Relaxed crystal structures

Mg3SiO4F2 (Pnma), relaxed in r2SCAN:
{"group": "Pnma", "cell": {"a": 10.248, "b": 8.718, "c": 4.707}, "sites": [["Mg", "4c", 0.0933, 0.25, 0.0065], ["Mg", "8d", 0.1328, 0.5698, 0.51], ["Si", "4c", 0.2802, 0.25, 0.5806], ["O", "4c", 0.279, 0.25, 0.2378], ["O", "4c", 0.4261, 0.25, 0.7226], ["O", "8d", 0.2086, 0.103, 0.7325], ["F", "8d", 0.0331, 0.0846, 0.2732]]}
